Relaxed structures: Fm-3m BaS(100) on Fm-3m PbTe(100)

1 cell of BaS(100) on 1 of PbTe(100), with [01-1] along [011]; the film is strained by +1.9% and +1.9% in the plane and −0.4% along its normal. The learned potential PET-MAD placed the film on the substrate, for up to three pairs of terminations. DFT then relaxed up to 6 Å on each side of the interface, with the rest of the substrate held and the rest of the film rigid, and the same atoms of each slab alone.

The strained slab of Fm-3m BaS(100) alone (6 Ba and 6 S atoms), relaxed in r2SCAN+rVV10:
12
Lattice="4.6017 0 0 0 4.6017 0 0 0 28.8" pbc="T T F"
Ba 2.245 2.264 6.506
S 4.545 4.567 6.506
S 2.241 2.269 9.614
Ba 4.544 4.567 9.619
Ba 2.243 2.264 12.811
S 4.543 4.565 12.811
S 2.243 2.264 15.991
Ba 4.543 4.565 15.991
Ba 2.247 2.269 19.181
S 4.543 4.57 19.187
S 2.243 2.266 22.294
Ba 4.546 4.565 22.289
